Relaxed structures from a DFT study of the N vacancy at the threading edge (a-type) dislocation in GaN (P63mc)

They can include metastable forms and reference structures, such as a clean host or a free molecule. Learned potentials proposed many of the starting structures, and made any amorphous part.

The defect in the dipole's cell (Ga340N339, charge -1), relaxed in r2SCAN:
679
Lattice="27.1054 0 -0.0001 1.511 27.6512 -0.0001 0 0 10.3674" pbc="T T T"
Ga 22.857 1.595 0
Ga 26.248 1.758 0.002
Ga 2.557 1.941 0.002
Ga 9.433 1.944 -0.001
Ga 4.121 4.738 0.004
Ga 7.871 4.75 0.002
Ga 22.715 7.043 0
Ga 25.904 7.153 -0.001
Ga 1.942 7.355 0
Ga 21.071 9.79 0.001
Ga 24.156 9.868 0.004
Ga 27.19 10.048 0.006
Ga 11.896 10.125 0
Ga 3.009 10.376 0
Ga 22.564 12.605 0.002
Ga 25.585 12.769 0.007
Ga 1.439 13.059 0.004
Ga 10.524 13.118 -0.001
Ga 4.448 13.264 0.004
Ga 7.512 13.282 0.002
Ga 24.025 15.473 0.01
Ga 26.977 15.771 0.006
Ga 2.893 15.973 0.008
Ga 9.042 16.01 0.003
Ga 5.966 16.053 0.005
Ga 22.458 18.155 0.014
Ga 25.343 18.492 0.003
Ga 1.284 18.687 0.011
Ga 10.611 18.745 0
Ga 4.382 18.796 0.008
Ga 7.503 18.814 0.004
Ga 23.42 21.125 0.017
Ga 26.605 21.354 0.015
Ga 2.695 21.497 0.007
Ga 9.109 21.544 0
Ga 5.903 21.562 0.004
Ga 21.057 23.616 0
Ga 24.571 23.922 0.011
Ga 27.97 24.117 0.007
Ga 4.208 24.253 0.004
Ga 7.51 24.29 0.001
Ga 26.147 26.67 0.005
Ga 2.45 26.852 0.004
Ga 5.839 27 0.001
N 17.977 9.822 1.944
N 21.075 9.79 1.946
N 24.165 9.869 1.948
N 14.906 9.954 1.946
N 11.877 10.139 1.945
N 27.208 10.056 1.949
N 3.034 10.376 1.929
N 8.942 10.413 1.927
N 5.987 10.648 1.905
N 19.523 12.575 1.933
N 22.568 12.6 1.937
N 16.5 12.709 1.936
N 25.58 12.78 1.946
N 13.504 12.91 1.941
N 1.434 13.068 1.944
N 10.529 13.13 1.939
N 4.436 13.291 1.935
N 7.524 13.31 1.933
N 21.03 15.318 1.909
N 18.041 15.44 1.919
N 24.024 15.48 1.943
N 15.072 15.679 1.933
N 26.975 15.785 1.949
N 12.079 15.874 1.939
N 2.886 15.99 1.946
N 9.053 16.028 1.942
N 5.968 16.067 1.945
N 19.574 18.141 1.871
N 22.493 18.131 1.934
N 16.671 18.434 1.914
N 25.373 18.504 1.948
N 13.669 18.617 1.934
N 7.507 18.821 1.949
N 10.613 18.756 1.944
N 18.563 21.126 1.873
N 15.463 21.298 1.94
N 12.298 21.449 1.947
N 19.523 1.524 1.964
N 16.199 1.58 1.964
N 22.857 1.573 1.967
N 12.826 1.74 1.963
N 26.253 1.732 1.967
N 2.563 1.917 1.97
N 9.427 1.925 1.967
N 5.998 2.091 1.975
N 17.885 4.276 1.96
N 21.164 4.265 1.961
N 24.47 4.338 1.963
N 14.592 4.367 1.961
N 0.729 4.5 1.967
N 11.249 4.53 1.964
N 4.169 4.71 1.975
N 7.822 4.725 1.974
N 19.524 7.013 1.954
N 22.73 7.037 1.956
N 16.325 7.074 1.954
N 25.951 7.15 1.958
N 13.124 7.208 1.956
N 2.091 7.363 1.957
N 9.895 7.407 1.955
N 5.211 7.796 1.955
N 6.78 7.804 1.955
N 1.294 18.699 1.953
N 4.386 18.803 1.952
N 23.521 21.188 1.965
N 26.617 21.352 1.97
N 2.699 21.491 1.961
N 9.108 21.541 1.953
N 5.905 21.556 1.957
N 21.039 23.615 1.977
N 17.511 23.865 1.954
N 24.581 23.907 1.977
N 14.13 24.061 1.954
N 27.975 24.093 1.967
N 4.209 24.233 1.964
N 10.805 24.214 1.958
N 7.51 24.275 1.961
N 19.355 26.446 1.967
N 22.718 26.45 1.971
N 15.946 26.625 1.961
N 26.15 26.642 1.97
N 2.451 26.823 1.968
N 12.557 26.814 1.962
N 5.837 26.975 1.968
N 9.183 26.972 1.966
Ga 22.156 19.972 2.448
Ga 18.064 17.27 2.546
Ga 19.92 19.955 2.475
Ga 19.158 22.87 2.549
Ga 17.855 0.655 2.588
Ga 21.193 0.659 2.591
Ga 14.48 0.813 2.589
Ga 24.587 0.825 2.596
Ga 0.89 1.006 2.597
Ga 11.091 1 2.592
Ga 4.311 1.176 2.593
Ga 7.684 1.175 2.591
Ga 16.223 3.429 2.591
Ga 19.522 3.373 2.592
Ga 22.828 3.42 2.593
Ga 12.889 3.581 2.591
Ga 26.183 3.569 2.595
Ga 2.482 3.756 2.6
Ga 9.504 3.767 2.596
Ga 5.997 3.969 2.599
Ga 17.911 6.121 2.592
Ga 21.134 6.109 2.593
Ga 14.691 6.213 2.591
Ga 24.369 6.18 2.594
Ga 0.524 6.337 2.594
Ga 11.454 6.372 2.591
Ga 3.816 6.534 2.596
Ga 8.177 6.551 2.595
Ga 16.404 8.919 2.593
Ga 19.519 8.855 2.593
Ga 22.645 8.878 2.596
Ga 25.75 8.989 2.599
Ga 13.326 9.054 2.595
Ga 1.696 9.19 2.602
Ga 10.292 9.241 2.597
Ga 4.609 9.553 2.594
Ga 7.377 9.567 2.593
Ga 21.054 11.624 2.591
Ga 17.98 11.659 2.589
Ga 24.122 11.705 2.597
Ga 14.946 11.8 2.59
Ga 27.146 11.901 2.599
Ga 11.944 11.992 2.591
Ga 3.003 12.198 2.598
Ga 8.97 12.236 2.594
Ga 5.985 12.405 2.596
Ga 19.512 14.399 2.579
Ga 22.563 14.424 2.588
Ga 16.499 14.548 2.58
Ga 25.578 14.615 2.6
Ga 13.519 14.761 2.585
Ga 1.434 14.901 2.599
Ga 10.525 14.964 2.591
Ga 4.443 15.097 2.599
Ga 7.503 15.116 2.597
Ga 21.027 17.121 2.557
Ga 24.014 17.304 2.603
Ga 15.121 17.527 2.576
Ga 26.938 17.625 2.599
Ga 12.106 17.713 2.586
Ga 2.863 17.813 2.601
Ga 5.951 17.889 2.597
Ga 9.047 17.852 2.593
Ga 16.969 20.255 2.553
Ga 25.113 20.317 2.615
Ga 13.841 20.448 2.578
Ga 1.139 20.522 2.602
Ga 4.317 20.63 2.597
Ga 10.683 20.586 2.587
Ga 7.504 20.65 2.593
Ga 22.931 22.919 2.603
Ga 15.759 23.11 2.572
Ga 26.334 23.161 2.595
Ga 2.573 23.317 2.595
Ga 12.43 23.278 2.582
Ga 5.869 23.389 2.593
Ga 9.144 23.374 2.589
Ga 21.035 25.515 2.582
Ga 17.606 25.694 2.581
Ga 24.481 25.729 2.597
Ga 14.21 25.89 2.586
Ga 27.893 25.918 2.597
Ga 4.173 26.069 2.594
Ga 7.509 26.116 2.591
Ga 10.84 26.053 2.589
N 17.914 6.124 4.546
N 21.127 6.114 4.547
N 14.714 6.212 4.544
N 24.345 6.184 4.547
N 0.444 6.327 4.545
N 11.537 6.36 4.542
N 3.559 6.492 4.525
N 8.438 6.508 4.524
N 19.516 8.846 4.539
N 16.405 8.906 4.537
N 22.64 8.868 4.54
N 13.342 9.037 4.537
N 25.736 8.974 4.54
N 1.658 9.169 4.537
N 10.332 9.218 4.534
N 4.536 9.538 4.507
N 7.451 9.552 4.506
N 17.968 11.636 4.529
N 21.053 11.604 4.532
N 24.133 11.683 4.536
N 14.937 11.78 4.532
N 27.152 11.885 4.54
N 11.938 11.971 4.535
N 2.999 12.192 4.529
N 8.975 12.229 4.526
N 5.986 12.368 4.516
N 19.498 14.361 4.513
N 22.58 14.385 4.522
N 16.489 14.528 4.519
N 25.585 14.603 4.538
N 13.508 14.739 4.53
N 1.441 14.889 4.538
N 10.516 14.951 4.532
N 4.45 15.08 4.534
N 7.495 15.098 4.532
N 21.034 17.031 4.483
N 18.077 17.252 4.483
N 23.986 17.301 4.533
N 15.133 17.51 4.521
N 26.922 17.613 4.544
N 12.108 17.701 4.533
N 2.858 17.804 4.544
N 9.042 17.843 4.538
N 5.947 17.882 4.541
N 20.243 19.869 4.532
N 21.809 19.884 4.527
N 17.111 20.245 4.516
N 13.886 20.444 4.536
N 10.693 20.586 4.543
N 7.501 20.653 4.547
N 19.203 22.925 4.537
N 15.776 23.127 4.543
N 12.434 23.292 4.547
N 17.85 0.686 4.557
N 21.197 0.69 4.559
N 14.477 0.841 4.554
N 24.587 0.854 4.559
N 0.889 1.035 4.561
N 11.09 1.027 4.556
N 4.315 1.21 4.564
N 7.679 1.207 4.562
N 16.222 3.447 4.552
N 19.521 3.39 4.553
N 22.828 3.44 4.555
N 12.895 3.597 4.553
N 26.176 3.588 4.556
N 2.469 3.77 4.564
N 9.517 3.779 4.561
N 5.997 4.029 4.575
N 24.947 20.308 4.571
N 28.192 20.522 4.558
N 4.3 20.633 4.551
N 22.868 22.956 4.575
N 26.31 23.177 4.562
N 2.564 23.335 4.558
N 5.866 23.403 4.554
N 9.144 23.387 4.55
N 21.035 25.564 4.562
N 17.607 25.727 4.551
N 24.474 25.754 4.565
N 14.209 25.916 4.551
N 27.89 25.945 4.561
N 4.175 26.097 4.56
N 7.508 26.138 4.556
N 10.835 26.078 4.555
Ga 4.883 7.715 5.09
Ga 7.109 7.726 5.09
Ga 19.523 1.543 5.182
Ga 16.196 1.602 5.181
Ga 22.858 1.597 5.185
Ga 12.828 1.761 5.182
Ga 26.247 1.756 5.187
Ga 2.556 1.939 5.186
Ga 9.432 1.944 5.183
Ga 5.998 2.123 5.182
Ga 17.885 4.288 5.181
Ga 21.161 4.279 5.183
Ga 14.599 4.38 5.179
Ga 24.462 4.355 5.183
Ga 0.707 4.513 5.181
Ga 11.27 4.54 5.178
Ga 4.12 4.737 5.187
Ga 7.87 4.75 5.186
Ga 19.523 7.017 5.182
Ga 22.716 7.042 5.183
Ga 16.337 7.076 5.181
Ga 13.171 7.206 5.178
Ga 25.905 7.152 5.183
Ga 1.942 7.355 5.184
Ga 10.045 7.396 5.181
Ga 17.974 9.815 5.183
Ga 21.071 9.785 5.185
Ga 14.912 9.945 5.182
Ga 24.159 9.863 5.189
Ga 11.895 10.127 5.184
Ga 27.189 10.051 5.189
Ga 3.009 10.377 5.184
Ga 8.968 10.411 5.181
Ga 5.988 10.573 5.172
Ga 19.517 12.56 5.181
Ga 22.573 12.585 5.188
Ga 16.495 12.7 5.178
Ga 25.582 12.776 5.19
Ga 13.499 12.894 5.18
Ga 1.438 13.061 5.189
Ga 10.524 13.12 5.183
Ga 4.448 13.265 5.188
Ga 7.511 13.283 5.186
Ga 21.032 15.283 5.182
Ga 18.049 15.437 5.165
Ga 24.011 15.483 5.191
Ga 15.074 15.662 5.173
Ga 26.974 15.775 5.193
Ga 12.076 15.859 5.181
Ga 2.891 15.975 5.192
Ga 9.043 16.011 5.187
Ga 5.965 16.054 5.189
Ga 19.639 18.106 5.157
Ga 22.403 18.139 5.193
Ga 16.725 18.413 5.161
Ga 25.323 18.483 5.208
Ga 13.693 18.601 5.177
Ga 1.268 18.685 5.197
Ga 10.618 18.744 5.184
Ga 4.375 18.796 5.192
Ga 7.503 18.814 5.188
Ga 18.832 21.101 5.156
Ga 23.191 21.119 5.217
Ga 15.562 21.282 5.159
Ga 26.506 21.337 5.192
Ga 12.331 21.446 5.176
Ga 2.661 21.492 5.191
Ga 9.114 21.542 5.183
Ga 5.894 21.56 5.187
Ga 21.035 23.678 5.185
Ga 17.532 23.877 5.176
Ga 24.55 23.906 5.196
Ga 14.144 24.071 5.176
Ga 27.954 24.103 5.19
Ga 4.201 24.247 5.187
Ga 10.809 24.227 5.18
Ga 7.508 24.287 5.184
Ga 19.351 26.475 5.178
Ga 22.719 26.48 5.184
Ga 15.949 26.648 5.181
Ga 26.142 26.664 5.189
Ga 2.445 26.846 5.188
Ga 12.559 26.835 5.181
Ga 5.838 26.997 5.185
Ga 9.179 26.993 5.182
N 19.523 1.524 7.148
N 16.198 1.58 7.147
N 12.826 1.74 7.147
N 17.885 4.276 7.144
N 21.164 4.264 7.145
N 24.469 4.338 7.147
N 14.592 4.367 7.145
N 11.249 4.53 7.148
N 19.524 7.013 7.138
N 22.73 7.037 7.14
N 16.325 7.074 7.138
N 13.124 7.208 7.139
N 25.951 7.15 7.142
N 2.09 7.363 7.14
N 9.895 7.407 7.138
N 5.21 7.796 7.139
N 6.78 7.804 7.139
N 17.976 9.821 7.128
N 21.075 9.79 7.13
N 24.165 9.87 7.133
N 14.905 9.953 7.129
N 11.877 10.139 7.129
N 27.207 10.058 7.132
N 3.033 10.377 7.113
N 8.941 10.413 7.111
N 5.987 10.648 7.089
N 19.522 12.573 7.117
N 22.566 12.601 7.124
N 16.498 12.706 7.119
N 25.577 12.784 7.128
N 13.503 12.909 7.124
N 1.433 13.069 7.127
N 10.529 13.13 7.122
N 4.435 13.292 7.119
N 7.523 13.31 7.117
N 21.027 15.317 7.106
N 18.036 15.435 7.098
N 24.015 15.487 7.12
N 15.07 15.677 7.115
N 26.971 15.787 7.133
N 12.078 15.874 7.123
N 2.884 15.99 7.13
N 9.052 16.028 7.125
N 5.966 16.067 7.128
N 19.547 18.116 7.069
N 22.462 18.159 7.102
N 16.666 18.429 7.094
N 25.359 18.503 7.139
N 13.665 18.618 7.117
N 1.285 18.697 7.137
N 4.382 18.802 7.135
N 7.505 18.821 7.132
N 10.611 18.756 7.127
N 18.552 21.132 7.079
N 23.417 21.151 7.139
N 15.457 21.301 7.105
N 26.59 21.349 7.134
N 12.296 21.45 7.127
N 2.689 21.49 7.14
N 9.106 21.541 7.135
N 5.901 21.556 7.139
N 17.511 23.864 7.144
N 14.128 24.061 7.137
N 27.971 24.089 7.15
N 4.207 24.231 7.147
N 10.804 24.214 7.141
N 7.509 24.275 7.145
N 15.946 26.625 7.146
N 12.556 26.814 7.145
N 9.182 26.972 7.15
N 22.856 1.571 7.151
N 26.252 1.731 7.151
N 2.563 1.916 7.153
N 9.427 1.925 7.151
N 5.998 2.091 7.159
N 0.729 4.5 7.151
N 4.168 4.71 7.159
N 7.822 4.725 7.158
N 21.028 23.614 7.164
N 24.574 23.893 7.158
N 19.354 26.446 7.151
N 22.715 26.448 7.156
N 26.148 26.638 7.153
N 2.45 26.822 7.151
N 5.836 26.975 7.152
Ga 19.877 19.926 7.695
Ga 16.932 20.249 7.747
Ga 17.855 0.654 7.774
Ga 21.192 0.657 7.776
Ga 14.481 0.812 7.774
Ga 24.586 0.822 7.779
Ga 0.89 1.005 7.78
Ga 11.091 1 7.776
Ga 4.31 1.176 7.777
Ga 7.684 1.175 7.775
Ga 16.223 3.428 7.775
Ga 19.522 3.372 7.776
Ga 22.828 3.419 7.777
Ga 12.889 3.581 7.775
Ga 26.183 3.568 7.779
Ga 2.482 3.755 7.783
Ga 9.504 3.767 7.78
Ga 5.997 3.969 7.783
Ga 17.911 6.121 7.776
Ga 21.134 6.108 7.777
Ga 14.691 6.212 7.775
Ga 24.369 6.18 7.778
Ga 0.524 6.337 7.778
Ga 11.454 6.372 7.775
Ga 3.815 6.534 7.78
Ga 8.177 6.551 7.778
Ga 16.404 8.918 7.777
Ga 19.519 8.855 7.778
Ga 22.645 8.878 7.78
Ga 25.75 8.989 7.784
Ga 13.326 9.054 7.778
Ga 1.695 9.19 7.785
Ga 10.291 9.241 7.781
Ga 4.608 9.553 7.778
Ga 7.376 9.567 7.776
Ga 21.053 11.624 7.777
Ga 17.979 11.658 7.774
Ga 24.122 11.707 7.782
Ga 14.945 11.799 7.774
Ga 27.144 11.903 7.782
Ga 11.943 11.992 7.775
Ga 3.002 12.199 7.781
Ga 8.97 12.236 7.778
Ga 5.984 12.405 7.78
Ga 19.505 14.396 7.768
Ga 22.563 14.424 7.78
Ga 16.496 14.543 7.767
Ga 25.57 14.621 7.783
Ga 13.517 14.759 7.769
Ga 1.431 14.903 7.783
Ga 10.523 14.964 7.775
Ga 4.441 15.098 7.783
Ga 7.502 15.116 7.78
Ga 21.02 17.122 7.764
Ga 18.039 17.253 7.764
Ga 23.988 17.312 7.789
Ga 15.113 17.524 7.76
Ga 26.928 17.626 7.791
Ga 12.103 17.713 7.771
Ga 2.858 17.815 7.785
Ga 5.948 17.889 7.781
Ga 9.045 17.852 7.777
Ga 25.082 20.324 7.787
Ga 1.124 20.523 7.778
Ga 13.835 20.45 7.76
Ga 4.312 20.63 7.778
Ga 10.68 20.586 7.769
Ga 7.501 20.65 7.775
Ga 19.156 22.867 7.778
Ga 22.924 22.911 7.798
Ga 15.755 23.109 7.758
Ga 26.333 23.157 7.781
Ga 2.571 23.316 7.778
Ga 12.428 23.278 7.766
Ga 5.868 23.388 7.776
Ga 9.143 23.374 7.772
Ga 21.032 25.512 7.774
Ga 17.606 25.692 7.772
Ga 24.479 25.721 7.779
Ga 14.209 25.89 7.77
Ga 27.892 25.916 7.779
Ga 4.172 26.068 7.777
Ga 7.509 26.116 7.775
Ga 10.839 26.053 7.772
Ga 22.142 19.935 7.92
N 17.851 0.673 9.742
N 21.195 0.682 9.744
N 14.482 0.831 9.739
N 24.589 0.858 9.742
N 0.891 1.04 9.744
N 11.091 1.027 9.74
N 4.316 1.212 9.748
N 7.679 1.208 9.746
N 16.223 3.443 9.737
N 19.521 3.387 9.737
N 22.826 3.438 9.739
N 12.897 3.594 9.737
N 26.176 3.59 9.74
N 2.47 3.772 9.747
N 9.518 3.779 9.745
N 17.915 6.124 9.73
N 21.127 6.113 9.731
N 14.715 6.211 9.728
N 24.344 6.184 9.731
N 0.443 6.329 9.729
N 11.537 6.359 9.726
N 3.559 6.492 9.709
N 8.438 6.508 9.707
N 19.516 8.848 9.723
N 16.407 8.907 9.721
N 22.638 8.87 9.724
N 13.343 9.037 9.721
N 25.733 8.977 9.724
N 1.658 9.168 9.72
N 10.332 9.216 9.718
N 4.536 9.537 9.69
N 7.451 9.551 9.689
N 17.972 11.642 9.714
N 21.052 11.61 9.716
N 24.125 11.692 9.721
N 14.938 11.78 9.716
N 27.154 11.879 9.722
N 11.938 11.968 9.718
N 3 12.19 9.713
N 8.975 12.227 9.71
N 5.986 12.367 9.7
N 19.499 14.379 9.698
N 22.56 14.416 9.712
N 16.489 14.528 9.705
N 25.594 14.588 9.72
N 13.503 14.733 9.714
N 1.445 14.886 9.722
N 10.514 14.949 9.716
N 4.452 15.078 9.717
N 7.495 15.097 9.715
N 20.989 17.138 9.681
N 18.06 17.257 9.684
N 24.024 17.263 9.712
N 15.103 17.496 9.702
N 26.944 17.607 9.73
N 12.095 17.698 9.716
N 2.869 17.801 9.727
N 9.039 17.841 9.721
N 5.95 17.88 9.724
N 16.95 20.234 9.689
N 25.14 20.329 9.732
N 13.838 20.445 9.718
N 1.151 20.525 9.734
N 4.321 20.633 9.732
N 10.678 20.586 9.725
N 7.503 20.652 9.729
N 19.212 22.803 9.74
N 15.762 23.124 9.727
N 26.339 23.191 9.749
N 2.577 23.34 9.742
N 12.428 23.295 9.731
N 5.87 23.405 9.737
N 9.143 23.389 9.734
N 17.616 25.691 9.74
N 24.484 25.765 9.745
N 14.208 25.918 9.735
N 27.897 25.956 9.743
N 4.178 26.101 9.743
N 7.509 26.14 9.74
N 10.834 26.081 9.738
N 5.998 4.03 9.759
N 22.23 19.879 9.791
N 22.924 22.962 9.762
N 21.034 25.531 9.751
Ga 4.883 7.715 10.274
Ga 7.11 7.726 10.274
Ga 19.591 18.326 10.288
Ga 16.686 18.406 10.339
Ga 18.79 20.858 10.269
Ga 19.522 1.538 10.365
Ga 16.198 1.596 10.364
Ga 12.832 1.756 10.365
Ga 5.999 2.124 10.365
Ga 17.886 4.287 10.365
Ga 21.16 4.278 10.366
Ga 14.6 4.378 10.363
Ga 24.461 4.355 10.366
Ga 0.707 4.514 10.365
Ga 11.271 4.538 10.361
Ga 19.523 7.019 10.366
Ga 16.338 7.076 10.364
Ga 13.172 7.205 10.362
Ga 10.045 7.395 10.364
Ga 17.976 9.819 10.366
Ga 14.913 9.945 10.366
Ga 8.968 10.41 10.365
Ga 5.988 10.572 10.355
Ga 19.519 12.576 10.364
Ga 16.496 12.702 10.362
Ga 13.498 12.891 10.364
Ga 21.011 15.355 10.354
Ga 18.049 15.455 10.353
Ga 15.068 15.657 10.356
Ga 12.073 15.857 10.364
Ga 13.676 18.602 10.359
Ga 15.5 21.288 10.354
Ga 12.307 21.449 10.362
Ga 17.546 23.819 10.357
Ga 14.14 24.075 10.359
Ga 10.807 24.23 10.364
Ga 19.354 26.455 10.362
Ga 22.719 26.468 10.366
Ga 15.957 26.632 10.363
Ga 12.559 26.836 10.365
Ga 9.18 26.995 10.366
